Relaxed structures from a DFT study of these cases:
- H2O adsorbed on a full inhibitor layer of 2,2,6,6-tetramethyl-3,5-heptanedione (enol) (bound by Hthd → C11H19O2* + ½ H2; 1.3 per nm²) on bare Cu(111)
- the reaction C11H19O2* + H2O → Hthd + OH* at a full inhibitor layer of 2,2,6,6-tetramethyl-3,5-heptanedione (enol) (bound by Hthd → C11H19O2* + ½ H2; 1.3 per nm²) on bare Cu(111)

They can include metastable forms and reference structures, such as a clean host or a free molecule. Learned potentials proposed many of the starting structures, and made any amorphous part.

A slab (C22Cu108H40O5), relaxed in r2SCAN+rVV10 with the first 54 atoms held:
175
Lattice="13.0813 0 0 -6.5407 11.3288 0 0 0 27.5" pbc="T T F"
Cu 2.907 0 6
Cu 7.267 0 6
Cu 11.628 0 6
Cu 0.727 1.259 6
Cu 5.087 1.259 6
Cu 9.448 1.259 6
Cu -1.454 2.518 6
Cu 2.907 2.518 6
Cu 7.267 2.518 6
Cu 0.727 3.776 6
Cu 5.087 3.776 6
Cu 9.448 3.776 6
Cu -1.454 5.035 6
Cu 2.907 5.035 6
Cu 7.267 5.035 6
Cu -3.634 6.294 6
Cu 0.727 6.294 6
Cu 5.087 6.294 6
Cu -1.454 7.553 6
Cu 2.907 7.553 6
Cu 7.267 7.553 6
Cu -3.634 8.811 6
Cu 0.727 8.811 6
Cu 5.087 8.811 6
Cu -5.814 10.07 6
Cu -1.453 10.07 6
Cu 2.907 10.07 6
Cu 1.454 0 8.055
Cu 5.814 0 8.055
Cu 10.174 0 8.055
Cu -0.727 1.259 8.055
Cu 3.634 1.259 8.055
Cu 7.994 1.259 8.055
Cu 1.454 2.518 8.055
Cu 5.814 2.518 8.055
Cu 10.174 2.518 8.055
Cu -0.727 3.776 8.055
Cu 3.634 3.776 8.055
Cu 7.994 3.776 8.055
Cu -2.907 5.035 8.055
Cu 1.454 5.035 8.055
Cu 5.814 5.035 8.055
Cu -0.727 6.294 8.055
Cu 3.634 6.294 8.055
Cu 7.994 6.294 8.055
Cu -2.907 7.553 8.055
Cu 1.454 7.553 8.055
Cu 5.814 7.553 8.055
Cu -5.087 8.811 8.055
Cu -0.727 8.811 8.055
Cu 3.634 8.811 8.055
Cu -2.907 10.07 8.055
Cu 1.454 10.07 8.055
Cu 5.814 10.07 8.055
Cu 2.174 1.243 10.101
Cu 6.542 1.246 10.083
Cu 10.904 1.249 10.122
Cu -0.016 2.494 10.122
Cu 4.362 2.505 10.082
Cu 8.726 2.531 10.114
Cu 2.174 3.767 10.072
Cu 6.536 3.766 10.088
Cu -0.035 5.023 10.111
Cu 4.354 5.023 10.084
Cu 8.727 5.01 10.124
Cu -2.184 6.264 10.124
Cu 2.169 6.273 10.081
Cu 6.533 6.286 10.079
Cu -0.012 7.54 10.087
Cu 8.714 7.539 10.081
Cu 4.359 7.55 10.106
Cu -2.192 8.801 10.079
Cu 2.168 8.791 10.079
Cu 6.532 8.816 10.132
Cu -4.381 10.066 10.13
Cu -0.011 10.059 10.085
Cu 4.353 10.055 10.099
Cu -2.199 11.316 10.106
Cu 2.167 11.317 10.069
Cu 6.535 11.311 10.126
Cu 10.893 3.763 10.19
Cu 9.393 1.214 12.079
Cu 0.742 1.277 12.134
Cu 5.092 1.252 12.117
Cu 2.934 2.54 12.092
Cu 7.23 2.493 12.114
Cu 0.76 3.782 12.08
Cu 5.079 3.768 12.126
Cu 2.908 5.031 12.127
Cu 7.229 5.029 12.107
Cu 0.735 6.296 12.111
Cu 5.073 6.26 12.125
Cu 9.422 6.302 12.127
Cu 2.876 7.527 12.112
Cu 7.265 7.506 12.12
Cu -1.463 7.567 12.107
Cu -3.624 8.774 12.118
Cu 0.704 8.797 12.123
Cu -1.451 10.049 12.128
Cu 2.835 10.042 12.086
Cu 0.696 11.309 12.13
Cu 5.031 11.309 12.131
Cu 11.639 2.463 12.2
Cu 5.036 8.734 12.172
Cu 7.284 10.001 12.201
Cu -3.574 11.317 12.172
Cu 9.405 3.773 12.254
Cu -1.454 5.059 12.255
O 1.437 0.126 13.777
O 5.548 10.101 13.779
O -1.369 2.369 14.321
O 9.281 3.575 14.276
O -1.226 5.017 14.298
H 2.461 2.505 14.385
H -1.162 3.328 14.441
H 0.432 7.102 14.43
H 3.983 8.1 14.446
H 3.936 0.442 14.485
H 10.751 2.387 14.483
H 6.694 3.102 14.477
H 3 10.438 14.451
H 6.628 5.623 14.808
H -1.727 8.391 14.794
C 1.255 0.157 15.052
C 5.633 10.238 15.056
C 9.055 4.397 15.22
C -1.837 5.66 15.219
C 3.69 0.328 15.546
C 2.252 2.385 15.455
C 6.991 2.985 15.525
H 0.915 5.822 15.544
C 0.404 6.785 15.479
C 4.26 8.207 15.499
C 3.219 10.492 15.523
H 7.585 2.072 15.597
C 9.921 5.43 15.615
H 1.268 2.819 15.654
H 5.164 7.618 15.669
C 6.702 10.885 15.678
H 9.883 0.216 15.791
C -1.687 8.09 15.847
H -2.8 10.595 15.792
C 2.308 0.907 15.87
C 6.873 5.452 15.862
C 4.471 9.677 15.88
H 3.008 2.955 16.002
C 7.756 4.207 16.026
C -1.028 6.712 16
H 4.457 0.855 16.119
H 6.079 2.859 16.113
H 0.965 7.523 16.058
H 3.451 7.781 16.097
H 2.35 10.096 16.057
H 7.359 6.353 16.243
H -2.707 8.102 16.237
H 5.934 5.311 16.406
H 9.564 6.053 16.423
H -1.103 8.839 16.389
H 6.664 10.954 16.75
C 2.079 0.815 17.38
C 4.701 9.762 17.39
C 8.096 4.001 17.51
C -0.987 6.319 17.486
H 8.756 3.139 17.642
H -0.555 5.323 17.613
H 1.131 1.268 17.676
H 5.592 9.208 17.695
H 4.795 10.795 17.732
H -4.44 11.11 17.732
H 2.878 1.357 17.891
H 8.587 4.872 17.945
H -1.98 6.317 17.938
H 3.843 9.323 17.902
H -0.366 7.032 18.034
H 7.178 3.814 18.072

A slab (C22Cu108H40O5), relaxed in r2SCAN+rVV10 with the first 54 atoms held:
175
Lattice="13.0813 0 0 -6.5407 11.3288 0 0 0 27.5" pbc="T T F"
Cu 2.907 0 6
Cu 7.267 0 6
Cu 11.628 0 6
Cu 0.727 1.259 6
Cu 5.087 1.259 6
Cu 9.448 1.259 6
Cu -1.454 2.518 6
Cu 2.907 2.518 6
Cu 7.267 2.518 6
Cu 0.727 3.776 6
Cu 5.087 3.776 6
Cu 9.448 3.776 6
Cu -1.454 5.035 6
Cu 2.907 5.035 6
Cu 7.267 5.035 6
Cu -3.634 6.294 6
Cu 0.727 6.294 6
Cu 5.087 6.294 6
Cu -1.454 7.553 6
Cu 2.907 7.553 6
Cu 7.267 7.553 6
Cu -3.634 8.811 6
Cu 0.727 8.811 6
Cu 5.087 8.811 6
Cu -5.814 10.07 6
Cu -1.453 10.07 6
Cu 2.907 10.07 6
Cu 1.454 0 8.055
Cu 5.814 0 8.055
Cu 10.174 0 8.055
Cu -0.727 1.259 8.055
Cu 3.634 1.259 8.055
Cu 7.994 1.259 8.055
Cu 1.454 2.518 8.055
Cu 5.814 2.518 8.055
Cu 10.174 2.518 8.055
Cu -0.727 3.776 8.055
Cu 3.634 3.776 8.055
Cu 7.994 3.776 8.055
Cu -2.907 5.035 8.055
Cu 1.454 5.035 8.055
Cu 5.814 5.035 8.055
Cu -0.727 6.294 8.055
Cu 3.634 6.294 8.055
Cu 7.994 6.294 8.055
Cu -2.907 7.553 8.055
Cu 1.454 7.553 8.055
Cu 5.814 7.553 8.055
Cu -5.087 8.811 8.055
Cu -0.727 8.811 8.055
Cu 3.634 8.811 8.055
Cu -2.907 10.07 8.055
Cu 1.454 10.07 8.055
Cu 5.814 10.07 8.055
Cu 2.174 1.242 10.101
Cu 6.542 1.244 10.082
Cu 10.903 1.246 10.122
Cu -0.017 2.493 10.124
Cu 4.361 2.501 10.08
Cu 8.728 2.531 10.116
Cu 2.173 3.766 10.072
Cu 6.537 3.764 10.087
Cu -0.035 5.022 10.112
Cu 4.354 5.022 10.083
Cu 8.728 5.008 10.123
Cu -2.181 6.263 10.124
Cu 2.169 6.272 10.08
Cu 6.533 6.284 10.078
Cu -0.011 7.539 10.086
Cu 8.716 7.539 10.079
Cu 4.36 7.552 10.104
Cu -2.19 8.8 10.079
Cu 2.169 8.791 10.079
Cu 6.532 8.816 10.131
Cu -4.381 10.065 10.131
Cu -0.01 10.059 10.085
Cu 4.354 10.054 10.101
Cu -2.198 11.315 10.106
Cu 2.167 11.317 10.072
Cu 6.536 11.311 10.128
Cu 10.893 3.762 10.194
Cu 9.395 1.212 12.084
Cu 0.741 1.276 12.137
Cu 5.096 1.252 12.122
Cu 2.934 2.539 12.09
Cu 7.235 2.486 12.111
Cu 0.758 3.78 12.083
Cu 5.078 3.762 12.117
Cu 2.908 5.029 12.125
Cu 7.23 5.028 12.101
Cu 0.736 6.295 12.11
Cu 5.07 6.261 12.118
Cu 9.426 6.301 12.124
Cu 2.877 7.525 12.113
Cu 7.269 7.504 12.114
Cu -1.461 7.564 12.109
Cu -3.62 8.772 12.119
Cu 0.704 8.796 12.119
Cu -1.449 10.048 12.128
Cu 2.838 10.042 12.089
Cu 0.698 11.309 12.134
Cu 5.033 11.303 12.133
Cu 11.634 2.457 12.201
Cu 5.036 8.73 12.175
Cu 7.29 10.001 12.201
Cu -3.571 11.315 12.171
Cu 9.404 3.78 12.266
Cu -1.452 5.058 12.257
O 1.466 0.157 13.78
O 5.627 10.047 13.776
O 11.671 2.341 14.325
O 9.243 3.612 14.28
O -1.234 4.983 14.304
H 2.384 2.578 14.421
H -1.227 3.306 14.444
H 6.556 3.913 14.373
H 0.468 7.009 14.418
H 3.079 9.815 14.352
H 3.949 0.578 14.464
H 10.711 2.327 14.485
H 4.564 7.754 14.575
H -1.676 8.316 14.796
H 6.652 5.548 15.045
C 1.291 0.169 15.056
C 5.718 10.168 15.055
C 9.087 4.35 15.308
C 6.609 4.486 15.305
C -1.802 5.603 15.265
H 7.743 2 15.416
C 3.263 10.068 15.403
C 3.726 0.441 15.527
C 2.19 2.428 15.489
H 0.949 5.725 15.528
C 0.457 6.698 15.469
H 3.22 11.156 15.501
C 4.665 7.995 15.638
H 1.187 2.807 15.704
C 9.98 5.345 15.729
C 6.76 10.855 15.679
H -2.704 10.708 15.76
C 2.322 0.947 15.877
H 5.681 4.305 15.856
C -1.618 8.034 15.853
C 4.61 9.511 15.882
H 2.92 3.023 16.043
C -0.966 6.653 16.019
H 1.046 7.426 16.031
H 5.609 7.576 15.995
H 2.448 9.635 15.988
H 4.474 1.001 16.094
C 7.822 4.055 16.136
H 3.845 7.504 16.169
H -2.629 8.059 16.264
C 7.757 2.537 16.366
H -1.016 8.789 16.368
H -3.402 5.919 16.591
H 6.724 10.912 16.751
H 8.615 2.192 16.95
H 6.848 2.288 16.919
C 2.116 0.818 17.387
H 7.728 5.856 17.37
C 4.738 9.77 17.383
C 7.779 4.771 17.485
C -0.898 6.287 17.511
H -0.484 5.285 17.648
H 4.69 10.836 17.616
H 1.152 1.222 17.704
H -4.352 11.108 17.719
H 5.667 9.364 17.789
H 2.896 1.386 17.899
H 3.911 9.278 17.898
H 6.883 4.459 18.027
H -1.877 6.319 17.99
H -0.247 6.997 18.028
H 8.647 4.527 18.102

A slab (C22Cu108H38O4), relaxed in r2SCAN+rVV10 with the first 54 atoms held:
172
Lattice="13.0813 0 0 -6.5407 11.3288 0 0 0 27.5" pbc="T T F"
Cu 2.907 0 6
Cu 7.267 0 6
Cu 11.628 0 6
Cu 0.727 1.259 6
Cu 5.087 1.259 6
Cu 9.448 1.259 6
Cu -1.454 2.518 6
Cu 2.907 2.518 6
Cu 7.267 2.518 6
Cu 0.727 3.776 6
Cu 5.087 3.776 6
Cu 9.448 3.776 6
Cu -1.454 5.035 6
Cu 2.907 5.035 6
Cu 7.267 5.035 6
Cu -3.634 6.294 6
Cu 0.727 6.294 6
Cu 5.087 6.294 6
Cu -1.454 7.553 6
Cu 2.907 7.553 6
Cu 7.267 7.553 6
Cu -3.634 8.811 6
Cu 0.727 8.811 6
Cu 5.087 8.811 6
Cu -5.814 10.07 6
Cu -1.453 10.07 6
Cu 2.907 10.07 6
Cu 1.454 0 8.055
Cu 5.814 0 8.055
Cu 10.174 0 8.055
Cu -0.727 1.259 8.055
Cu 3.634 1.259 8.055
Cu 7.994 1.259 8.055
Cu 1.454 2.518 8.055
Cu 5.814 2.518 8.055
Cu 10.174 2.518 8.055
Cu -0.727 3.776 8.055
Cu 3.634 3.776 8.055
Cu 7.994 3.776 8.055
Cu -2.907 5.035 8.055
Cu 1.454 5.035 8.055
Cu 5.814 5.035 8.055
Cu -0.727 6.294 8.055
Cu 3.634 6.294 8.055
Cu 7.994 6.294 8.055
Cu -2.907 7.553 8.055
Cu 1.454 7.553 8.055
Cu 5.814 7.553 8.055
Cu -5.087 8.811 8.055
Cu -0.727 8.811 8.055
Cu 3.634 8.811 8.055
Cu -2.907 10.07 8.055
Cu 1.454 10.07 8.055
Cu 5.814 10.07 8.055
Cu 2.168 1.237 10.111
Cu 10.897 1.234 10.101
Cu 6.541 1.256 10.1
Cu -0.001 2.496 10.1
Cu 4.354 2.501 10.077
Cu 8.713 2.525 10.119
Cu 2.174 3.766 10.081
Cu 6.54 3.766 10.109
Cu 10.879 3.772 10.123
Cu -0.024 5.02 10.105
Cu 4.349 5.027 10.081
Cu 8.717 5.019 10.134
Cu -2.191 6.276 10.112
Cu 2.176 6.276 10.077
Cu 6.535 6.269 10.105
Cu -0.005 7.539 10.082
Cu 8.716 7.528 10.101
Cu 4.36 7.557 10.105
Cu -2.188 8.802 10.08
Cu 2.171 8.794 10.08
Cu 6.53 8.813 10.125
Cu -4.381 10.062 10.117
Cu -0.01 10.059 10.085
Cu 4.358 10.059 10.111
Cu -2.202 11.311 10.104
Cu 2.166 11.319 10.078
Cu 6.533 11.309 10.131
Cu 5.074 1.243 12.117
Cu 9.424 1.219 12.107
Cu 2.907 2.524 12.104
Cu 11.631 2.489 12.112
Cu 0.742 3.763 12.121
Cu 5.04 3.763 12.092
Cu 2.889 5.026 12.132
Cu 0.742 6.29 12.113
Cu 5.054 6.271 12.122
Cu 2.875 7.524 12.117
Cu 7.259 7.521 12.126
Cu -1.434 7.573 12.098
Cu -3.615 8.778 12.111
Cu 0.712 8.796 12.125
Cu 2.839 10.046 12.084
Cu -1.45 10.053 12.132
Cu 0.701 11.304 12.132
Cu 11.58 0.025 12.162
Cu 0.708 1.286 12.157
Cu 7.219 2.457 12.162
Cu 9.46 3.713 12.193
Cu -1.385 5.027 12.166
Cu 7.217 5.057 12.166
Cu -3.649 6.321 12.164
Cu 5.038 8.741 12.179
Cu 7.276 10.001 12.178
Cu -3.591 11.316 12.169
O 7.93 3.873 13.802
O -2.66 5.115 13.794
O 5.377 10.073 13.794
O -5.129 11.221 13.796
H 2.845 9.82 14.342
H 3.148 1.768 14.425
H 5.331 3.936 14.384
H -0.755 6.778 14.387
H -0.193 4.294 14.522
H -2.675 10.686 14.616
H 6.523 1.774 14.663
H 4.302 7.778 14.662
C 8.037 4.019 15.076
C -2.75 5.007 15.069
C 5.492 10.169 15.069
C -5.307 11.2 15.07
C 5.595 4.267 15.394
H 5.746 5.349 15.358
C -1.024 6.766 15.448
C 3.024 10.135 15.376
H 3.008 11.228 15.4
C 2.794 1.762 15.461
H 1.948 2.45 15.533
C -0.43 4.33 15.59
H -1.789 7.53 15.609
C 6.705 2.027 15.712
C 9.171 4.545 15.699
C 4.386 8.054 15.718
C -2.962 10.71 15.672
C 6.606 10.742 15.687
C 2.412 0.35 15.918
H -0.75 3.331 15.9
C 6.847 3.543 15.91
C -1.512 5.381 15.888
C 4.352 9.579 15.903
H 7.606 1.502 16.039
H 4.742 4.06 16.042
H -0.131 7.043 16.014
H -3.229 9.694 15.974
H 2.192 9.758 15.976
H 3.603 2.141 16.088
H 0.489 4.587 16.125
H 5.318 7.637 16.109
H -2.089 11.023 16.249
H 5.862 1.656 16.299
H 3.55 7.596 16.252
H 9.164 4.564 16.773
H 6.587 10.784 16.76
C 2.112 0.389 17.417
C 6.997 3.834 17.404
C -1.77 5.406 17.396
C 4.462 9.9 17.394
H 1.282 1.061 17.648
H 7.108 4.903 17.599
H 4.474 10.977 17.576
H -2.551 6.122 17.661
H 7.848 3.309 17.842
H -2.05 4.423 17.779
H 5.354 9.459 17.844
H -4.658 10.728 17.816
H 2.995 0.759 17.943
H 6.098 3.492 17.922
H -0.852 5.709 17.905
H 3.594 9.484 17.91

A slab (C11Cu108H20O3), relaxed in r2SCAN+rVV10 with the first 54 atoms held:
142
Lattice="13.0813 0 0 -6.5407 11.3288 0 0 0 27.5" pbc="T T F"
Cu 2.907 0 6
Cu 7.267 0 6
Cu 11.628 0 6
Cu 0.727 1.259 6
Cu 5.087 1.259 6
Cu 9.448 1.259 6
Cu -1.454 2.518 6
Cu 2.907 2.518 6
Cu 7.267 2.518 6
Cu 0.727 3.776 6
Cu 5.087 3.776 6
Cu 9.448 3.776 6
Cu -1.454 5.035 6
Cu 2.907 5.035 6
Cu 7.267 5.035 6
Cu -3.634 6.294 6
Cu 0.727 6.294 6
Cu 5.087 6.294 6
Cu -1.454 7.553 6
Cu 2.907 7.553 6
Cu 7.267 7.553 6
Cu -3.634 8.811 6
Cu 0.727 8.811 6
Cu 5.087 8.811 6
Cu -5.814 10.07 6
Cu -1.453 10.07 6
Cu 2.907 10.07 6
Cu 1.454 0 8.055
Cu 5.814 0 8.055
Cu 10.174 0 8.055
Cu -0.727 1.259 8.055
Cu 3.634 1.259 8.055
Cu 7.994 1.259 8.055
Cu 1.454 2.518 8.055
Cu 5.814 2.518 8.055
Cu 10.174 2.518 8.055
Cu -0.727 3.776 8.055
Cu 3.634 3.776 8.055
Cu 7.994 3.776 8.055
Cu -2.907 5.035 8.055
Cu 1.454 5.035 8.055
Cu 5.814 5.035 8.055
Cu -0.727 6.294 8.055
Cu 3.634 6.294 8.055
Cu 7.994 6.294 8.055
Cu -2.907 7.553 8.055
Cu 1.454 7.553 8.055
Cu 5.814 7.553 8.055
Cu -5.087 8.811 8.055
Cu -0.727 8.811 8.055
Cu 3.634 8.811 8.055
Cu -2.907 10.07 8.055
Cu 1.454 10.07 8.055
Cu 5.814 10.07 8.055
Cu 8.721 0 10.112
Cu 2.175 1.241 10.114
Cu 6.539 1.242 10.084
Cu 10.899 1.244 10.138
Cu -0.011 2.498 10.136
Cu 4.359 2.506 10.089
Cu 8.725 2.509 10.113
Cu 2.18 3.766 10.081
Cu 6.535 3.766 10.089
Cu 10.888 3.759 10.111
Cu -0.009 5.021 10.086
Cu 4.355 5.023 10.094
Cu 8.715 5.013 10.122
Cu -2.194 6.281 10.089
Cu 2.169 6.274 10.092
Cu 6.527 6.286 10.085
Cu -0.008 7.536 10.093
Cu 4.349 7.539 10.084
Cu 8.704 7.541 10.081
Cu -2.189 8.796 10.085
Cu 2.171 8.79 10.081
Cu 6.542 8.816 10.118
Cu -0.005 10.05 10.081
Cu -4.372 10.07 10.118
Cu 4.361 10.07 10.109
Cu -2.2 11.316 10.117
Cu 6.534 11.321 10.14
Cu 5.088 1.247 12.124
Cu 2.927 2.54 12.112
Cu 7.208 2.506 12.107
Cu 0.756 3.799 12.128
Cu 5.077 3.771 12.138
Cu 2.907 5.03 12.137
Cu 7.227 5.033 12.133
Cu -1.438 5.069 12.109
Cu 0.728 6.284 12.139
Cu 5.071 6.268 12.135
Cu 9.434 6.301 12.13
Cu -1.453 7.535 12.132
Cu 2.891 7.521 12.126
Cu 7.255 7.514 12.135
Cu 5.067 8.74 12.114
Cu -3.622 8.758 12.099
Cu 0.711 8.779 12.135
Cu -1.447 10.035 12.116
Cu 2.863 10.005 12.107
Cu 0.685 11.288 12.126
Cu 9.36 1.16 12.167
Cu 0.749 1.293 12.171
Cu -1.37 2.547 12.172
Cu 9.381 3.857 12.195
Cu 7.26 9.988 12.186
Cu -3.591 11.313 12.181
Cu 5.08 11.253 12.17
O 10.158 2.484 13.415
O -5.031 11.2 13.769
O 11.72 0.012 14.114
H -2.758 9.883 14.273
H 3.691 1.134 14.378
H 10.203 2.377 14.37
H 3.608 9.128 14.583
H 9.379 0.172 14.914
C -5.093 11.058 15.062
C 5.483 10.93 15.264
C -2.93 9.865 15.357
C 3.519 1.048 15.456
H -3.432 8.926 15.6
C 3.914 9.082 15.633
H 4.743 8.374 15.714
H 2.951 1.924 15.776
H -1.95 9.875 15.84
C 6.805 10.868 15.759
C -3.755 11.076 15.809
H 4.496 1.067 15.943
C 9.672 0.106 15.964
C 4.311 10.476 16.149
H 3.071 8.696 16.212
H 9.921 1.108 16.328
H 2.271 11.078 16.534
H 6.904 10.662 16.809
C -3.908 11.014 17.33
C 4.658 10.381 17.635
H 2.035 0.515 17.712
H -4.359 10.075 17.658
H 5.409 9.615 17.833
H -2.918 11.077 17.785
H 11.561 0.006 18.027
H 3.76 10.109 18.195
